Relaxed structures from a DFT study of an O vacancy near the interface of amorphous HfO2 on amorphous Al2O3

They can include metastable forms and reference structures, such as a clean host or a free molecule. Learned potentials proposed many of the starting structures, and made any amorphous part.

A reaction's end (Al52H2Hf40O157), relaxed in HSE06:
251
Lattice="11 0 0 0 11 0 0 0 23.3476" pbc="T T T"
Al 7.789 5.733 0.03
Al 3.286 7.185 0.053
O 0.751 4.526 0.178
Hf 0.036 6.564 0.266
Hf 1.17 9.529 0.337
Hf 4.706 2.283 0.447
O 2.4 0.196 0.53
O 9.664 3.083 0.536
O 3.747 5.477 0.552
O 7.121 7.262 0.644
Hf 8.17 1.837 0.793
Hf 4.506 10.002 0.996
Hf 8.055 8.956 1.073
O 1.726 7.636 1.184
O 10.029 8.23 1.155
O 4.412 7.842 1.351
O 8.588 10.984 1.456
O 7.465 4.986 1.625
O 1.004 1.97 1.698
O 6.312 9.834 1.808
Hf 5.352 5.819 1.864
O 4.401 1.126 2.003
O 5.056 3.749 1.956
O 10.168 5.64 2.023
Hf 0.07 3.791 2.174
O 0.832 9.917 2.333
O 7.051 1.761 2.591
O 3.391 9.934 2.652
Hf 2.348 0.739 2.761
O 1.626 4.445 3.077
Hf 2.881 7.996 3.084
Hf 10.638 8.405 3.144
O 8.439 9.052 3.159
O 3.888 6.275 3.319
Hf 8.434 5.274 3.364
Hf 7.391 10.905 3.372
O 6.58 6.462 3.515
O 9.546 3.497 3.558
Hf 5.309 2.635 3.665
O 1.142 7.254 3.717
O 3.499 1.833 4.135
O 9.421 6.99 4.174
O 7.09 3.954 4.347
O 8.984 0.573 4.469
O 1.28 0.867 4.454
O 4.535 4.235 4.605
Hf 2.64 5.14 4.623
Hf 7.476 7.94 4.732
O 6.365 9.748 4.716
O 3.248 8.507 4.962
O 10.758 9.184 4.988
O 6.477 1.539 5.128
Hf 8.404 2.508 5.061
Hf 10.782 0.127 5.49
O 1.923 3.506 5.575
Hf 5.741 5.56 5.63
O 7.778 6.03 5.714
O 5.796 7.587 5.89
O 1.361 6.059 6.036
Hf 4.665 9.28 6.02
O 4.191 0.257 6.081
Hf 2.651 1.629 6.104
O 10.09 5.104 6.122
Hf 10.568 7.195 6.062
O 10.299 2.086 6.18
O 8.58 8.613 6.221
O 3.84 5.858 6.465
O 1.428 0.032 6.829
O 8.134 3.185 6.913
O 4.371 2.807 6.974
Hf 0.664 4.138 7.011
Hf 5.672 1.232 7.177
O 0.941 8.221 7.302
O 9.921 10.633 7.416
O 7.755 0.827 7.477
O 6.315 5.017 7.506
Hf 8.459 5.125 7.471
Hf 2.578 6.973 7.642
Hf 7.944 9.841 7.577
O 5.905 10.126 7.673
O 1.625 2.438 7.839
O 9.621 6.941 7.84
O 3.722 8.71 7.832
Hf 9.446 1.802 8.081
O 10.104 3.812 8.403
O 1.524 5.349 8.387
Hf 0.669 9.95 8.363
Hf 4.915 4.031 8.589
O 3.881 0.801 8.669
O 6.016 2.342 8.899
O 4.154 5.896 9.287
O 0.023 0.822 9.373
O 8.409 9.238 9.363
Hf 4.295 9.942 9.415
O 8.418 5.49 9.523
Hf 2.236 1.672 9.622
O 3.235 3.515 9.675
O 2.143 10.351 9.746
O 2.276 7.329 9.887
Hf 9.458 7.34 9.852
O 0.021 8.69 9.912
O 8.908 2.192 9.987
O 5.798 8.484 9.993
Hf 2.237 5.243 10.26
O 5.871 10.961 10.41
Hf 9.668 4.06 10.492
O 0.848 3.801 10.567
O 5.7 3.993 10.707
Hf 4.547 7.159 10.839
Hf 5.608 1.904 10.865
O 10.567 6.062 10.993
Hf 7.264 9.617 11.052
O 3.649 8.97 11.232
Hf 10.216 0.861 11.301
O 3.735 1.511 11.271
Hf 1.536 8.901 11.347
O 8.418 7.893 11.488
O 1.311 1.462 11.594
O 8.267 0.28 11.748
Al 6.653 4.818 11.871
O 6.194 6.53 11.935
O 8.365 4.479 11.991
O 3.204 5.98 11.963
O 10.206 2.717 12.096
O 0.004 10.123 12.103
Al 0.903 3.192 12.243
Al 2.752 1.218 12.75
O 6.457 2.022 12.698
Al 10.751 6.272 12.759
O 1.116 7.451 12.818
Al 7.503 7.351 12.947
O 6.851 9.113 12.979
O 0.646 4.782 13.124
O 2.128 10.476 13.234
Al 8.111 1.306 13.32
O 2.245 2.911 13.396
O 6.619 4.555 13.624
O 9.072 6.351 13.57
Al 2.723 6.614 13.596
O 4.237 0.657 13.7
O 9.83 0.741 13.659
Al 8.387 4.543 13.936
Al 0.333 10.67 13.881
O 3.506 8.203 14.01
Al 5.632 1.539 14.223
O 8.626 2.808 14.254
O 4.362 5.889 14.314
Al 3.562 10.018 14.283
O 7.022 0.45 14.543
Al 1.516 4.091 14.712
O 6.755 7.326 14.681
Al 6.815 9.672 14.669
Al 5.393 4.604 14.814
O 0.838 1.193 14.921
Al 10.204 2.116 14.907
Al 4.884 7.506 14.985
O 1.992 5.83 15.074
O 10.791 9.63 15.209
O 5.152 9.476 15.289
O 5.215 2.874 15.378
O 10.83 3.794 15.364
O 8.195 9.141 15.652
O 8.465 5.184 15.812
Al 8.212 7.248 15.842
O 3.034 10.802 15.798
O 2.403 3.186 16.022
H 6.215 5.262 15.966
Al 2.161 1.341 16.069
O 9.562 1.219 16.291
O 9.969 7.075 16.252
Al 9.274 10.417 16.354
Al 10.247 5.159 16.49
Al 0.035 8.459 16.513
O 4.304 7.218 16.651
Al 2.319 6.268 16.811
Al 4.299 10.337 17.012
Al 5.431 2.453 17.192
O 1.617 7.931 17.161
O 5.261 0.767 17.299
O 7.161 2.964 17.296
Al 7.376 4.851 17.266
O 0.782 5.49 17.339
O 7.253 6.987 17.418
Al 8.395 1.7 17.494
H 5.719 4.725 17.517
O 10.319 9.719 17.627
O 7.938 10.999 17.575
O 2.457 1.541 17.779
Al 2.527 3.387 17.812
Al 5.553 7.588 17.825
O 9.731 4.4 18.035
O 3.187 5.18 17.957
O 5.482 9.322 17.969
O 2.933 10.077 18.23
O 4.328 3.135 18.531
Al 4.793 4.981 18.715
Al 2.079 8.666 18.705
Al 6.818 10.25 18.664
O 1.219 3.536 19.01
Al 0.197 5.004 19.02
O 7.647 5.136 19.046
O 9.032 2.054 19.068
Al 10.653 10.393 19.228
Al 2.635 0.509 19.288
O 5.284 6.627 19.258
Al 7.967 6.941 19.295
O 7.557 8.823 19.44
Al 8.826 3.846 19.539
O 0.8 0.657 19.569
O 9.663 6.979 19.557
O 0.645 9.011 19.683
O 1.065 6.259 19.987
O 3.012 7.923 19.975
O 6.661 0.414 20.073
Al 0.96 2.317 20.253
O 2.699 1.946 20.389
O 5.302 4.465 20.389
O 9.388 10.784 20.364
Al 8.213 1.299 20.493
Al 3.91 3.174 20.471
Al 10.969 7.58 20.476
O 10.272 4.156 20.572
O 3.759 10.638 20.55
O 7.799 3.062 20.822
Al 2.634 6.326 20.814
O 7.249 6.998 21.029
O 2.939 4.546 21.144
Al 5.707 6.133 21.081
Al 7.232 8.741 21.178
Al 3.955 8.893 21.163
Al 5.264 0.297 21.261
O 5.065 2.242 21.444
O 5.646 9.376 21.528
Al 6.383 3.51 21.664
O 4.288 6.994 21.758
O 0.48 2.418 21.969
Al 9.509 10.652 22.113
O 0.066 8.094 22.186
O 8.455 1.042 22.278
Al 10.371 3.874 22.379
O 8.358 9.33 22.416
O 6.401 5.117 22.461
O 1.921 6.365 22.462
O 9.441 5.542 22.739
O 3.107 8.992 22.803
Al 2.499 4.593 22.934
O 0.04 10.941 22.871
O 5.171 0.388 23.038
Al 1.377 1.603 23.312
O 6.623 2.74 23.304
O 2.848 2.836 23.25

A reaction's end (Al52Hf40O157), relaxed in HSE06:
249
Lattice="11 0 0 0 11 0 0 0 23.3476" pbc="T T T"
Al 3.308 7.176 0.019
O 0.765 4.524 0.159
Hf 0.048 6.559 0.245
Hf 1.183 9.516 0.332
Hf 4.715 2.307 0.438
O 2.41 0.183 0.524
O 9.685 3.072 0.515
O 3.766 5.469 0.525
O 7.136 7.258 0.617
Hf 8.178 1.842 0.792
Hf 4.516 10.002 0.964
O 10.05 8.23 1.146
Hf 8.067 8.948 1.059
O 1.744 7.621 1.159
O 4.422 7.834 1.329
O 8.595 10.983 1.456
O 7.468 4.98 1.592
O 1.012 1.958 1.689
O 6.32 9.831 1.782
Hf 5.351 5.824 1.859
O 4.4 1.151 1.997
O 5.064 3.76 1.96
O 10.179 5.639 2.011
Hf 0.078 3.784 2.159
O 0.863 9.879 2.339
O 7.056 1.756 2.6
O 3.42 9.935 2.628
Hf 2.357 0.729 2.755
O 1.63 4.427 3.074
Hf 2.889 7.999 3.059
Hf 10.65 8.367 3.144
O 8.44 9.033 3.149
Hf 8.432 5.264 3.329
O 3.893 6.277 3.315
Hf 7.396 10.889 3.355
O 9.544 3.488 3.535
O 6.596 6.458 3.499
Hf 5.301 2.632 3.665
O 1.164 7.221 3.698
O 3.494 1.824 4.139
O 9.417 6.967 4.179
O 7.094 3.961 4.336
O 1.272 0.855 4.449
O 8.97 0.566 4.475
O 4.522 4.23 4.614
Hf 2.62 5.151 4.621
Hf 7.467 7.931 4.729
O 6.363 9.746 4.709
O 3.237 8.536 4.935
O 10.755 9.166 4.98
Hf 8.393 2.508 5.054
O 6.46 1.56 5.152
Hf 10.771 0.113 5.485
O 1.914 3.511 5.584
Hf 5.724 5.554 5.643
O 7.753 6.04 5.749
O 5.773 7.584 5.867
O 1.33 6.053 6.044
Hf 4.65 9.277 6.014
O 4.182 0.258 6.091
Hf 2.634 1.623 6.097
O 10.064 5.089 6.139
Hf 10.527 7.181 6.081
O 10.285 2.077 6.185
O 8.572 8.606 6.224
O 3.816 5.876 6.456
O 1.412 0.019 6.83
O 8.116 3.172 6.913
O 4.351 2.805 7.007
Hf 0.642 4.124 7.022
Hf 5.655 1.231 7.19
O 0.914 8.207 7.312
O 9.903 10.623 7.41
O 7.733 0.816 7.513
O 6.281 4.999 7.518
Hf 8.432 5.109 7.485
Hf 2.548 6.956 7.649
Hf 7.93 9.83 7.589
O 5.89 10.108 7.679
O 1.605 2.418 7.838
O 3.706 8.688 7.83
O 9.59 6.927 7.858
Hf 9.428 1.798 8.088
O 10.076 3.803 8.426
O 1.52 5.324 8.395
Hf 0.644 9.937 8.362
Hf 4.892 4.021 8.626
O 3.88 0.777 8.679
O 6.005 2.346 8.932
O 4.139 5.883 9.313
O 10.998 0.804 9.374
O 8.39 9.23 9.379
Hf 4.287 9.911 9.416
O 8.383 5.476 9.536
Hf 2.224 1.644 9.614
O 3.194 3.5 9.681
O 2.127 10.329 9.741
O 2.232 7.296 9.911
Hf 9.424 7.325 9.868
O 10.994 8.674 9.915
O 8.88 2.177 10
O 5.795 8.447 10.019
Hf 2.209 5.224 10.281
O 5.853 10.931 10.431
Hf 9.586 4.055 10.53
O 0.788 3.816 10.577
O 5.625 3.971 10.796
Hf 5.594 1.882 10.877
Hf 4.549 7.125 10.871
O 10.499 6.05 11.03
Hf 7.25 9.597 11.075
O 3.634 8.938 11.223
Hf 10.2 0.845 11.301
O 3.712 1.494 11.254
Hf 1.52 8.874 11.338
O 8.371 7.859 11.502
O 1.285 1.455 11.582
O 8.252 0.263 11.77
O 3.21 5.947 12.003
O 6.143 6.474 12.029
O 10.168 2.7 12.114
O 8.251 4.434 12.061
Al 6.518 4.731 12.066
O 10.996 10.111 12.105
Al 0.869 3.181 12.235
Al 2.735 1.212 12.735
O 6.473 2.064 12.697
Al 10.735 6.264 12.783
O 1.11 7.437 12.821
Al 7.482 7.311 12.975
O 6.833 9.077 13.002
O 0.623 4.768 13.124
O 2.13 10.465 13.231
Al 8.123 1.313 13.328
O 2.225 2.903 13.372
O 4.253 0.644 13.646
O 9.058 6.327 13.594
Al 2.728 6.606 13.611
O 9.831 0.727 13.672
O 6.575 4.554 13.859
Al 0.337 10.656 13.878
Al 8.366 4.524 13.988
O 3.536 8.188 13.986
Al 5.632 1.54 14.19
O 8.629 2.791 14.293
Al 3.582 10.017 14.26
O 7.016 0.455 14.526
O 4.385 5.847 14.472
Al 1.502 4.094 14.691
O 6.746 7.287 14.73
Al 6.826 9.687 14.668
O 0.856 1.184 14.904
Al 10.219 2.106 14.913
Al 4.888 7.513 14.999
O 1.965 5.838 15.057
Al 5.391 4.599 15.151
O 10.81 9.615 15.21
O 5.166 9.479 15.288
O 5.218 2.774 15.422
O 10.817 3.8 15.364
O 8.216 9.152 15.624
O 8.407 5.177 15.837
O 3.089 10.829 15.776
Al 8.209 7.271 15.867
Al 2.187 1.349 16.039
O 2.396 3.188 15.981
O 9.969 7.058 16.24
O 9.629 1.201 16.31
Al 9.304 10.405 16.354
Al 10.252 5.165 16.493
Al 0.042 8.442 16.512
O 4.271 7.296 16.658
Al 2.333 6.275 16.786
Al 4.311 10.307 17.014
O 1.621 7.926 17.15
Al 5.5 2.356 17.184
O 7.216 2.888 17.331
Al 7.383 4.752 17.265
O 0.796 5.495 17.329
O 5.341 0.677 17.422
O 7.295 7.108 17.438
Al 8.482 1.671 17.527
O 10.342 9.702 17.63
O 7.983 10.99 17.574
O 2.528 1.552 17.741
Al 2.57 3.393 17.761
Al 5.57 7.604 17.796
O 3.242 5.157 17.861
O 9.746 4.398 18.03
O 5.468 9.309 17.997
O 2.926 10.079 18.2
O 4.428 3.151 18.417
Al 4.925 4.957 18.468
Al 6.78 10.312 18.634
Al 2.093 8.662 18.69
O 1.259 3.54 18.972
Al 0.229 5 19.006
O 7.635 5.133 19.001
O 9.103 2.057 19.093
O 5.3 6.577 19.165
Al 7.975 7 19.243
Al 10.688 10.396 19.228
Al 2.68 0.517 19.254
O 7.568 8.895 19.437
O 0.851 0.661 19.542
Al 8.854 3.859 19.538
O 9.67 6.986 19.54
O 0.672 9.01 19.685
O 3.048 7.929 19.943
O 1.097 6.269 19.956
O 6.686 0.45 20.08
Al 1.016 2.321 20.223
O 2.766 1.982 20.313
O 5.351 4.45 20.275
Al 3.97 3.222 20.413
O 9.438 10.799 20.373
Al 8.253 1.301 20.501
Al 10.985 7.575 20.459
O 3.785 10.649 20.524
O 10.307 4.185 20.556
O 7.846 3.072 20.824
Al 2.674 6.327 20.782
Al 5.716 6.11 20.988
O 7.236 7.017 20.961
O 2.981 4.552 21.125
Al 3.977 8.901 21.139
Al 7.237 8.759 21.158
Al 5.28 0.322 21.252
O 5.079 2.268 21.43
O 5.656 9.397 21.543
Al 6.406 3.509 21.632
O 4.316 6.985 21.712
O 0.512 2.415 21.935
Al 9.527 10.648 22.118
O 0.075 8.088 22.173
O 8.47 1.038 22.286
Al 10.391 3.87 22.358
O 6.414 5.12 22.395
O 1.94 6.36 22.43
O 8.373 9.327 22.406
O 9.449 5.536 22.723
O 3.121 8.985 22.778
Al 2.515 4.588 22.904
O 0.056 10.946 22.882
O 5.169 0.415 23.029
O 2.85 2.83 23.239
Al 1.38 1.589 23.302
O 6.639 2.751 23.292
Al 7.787 5.728 23.341
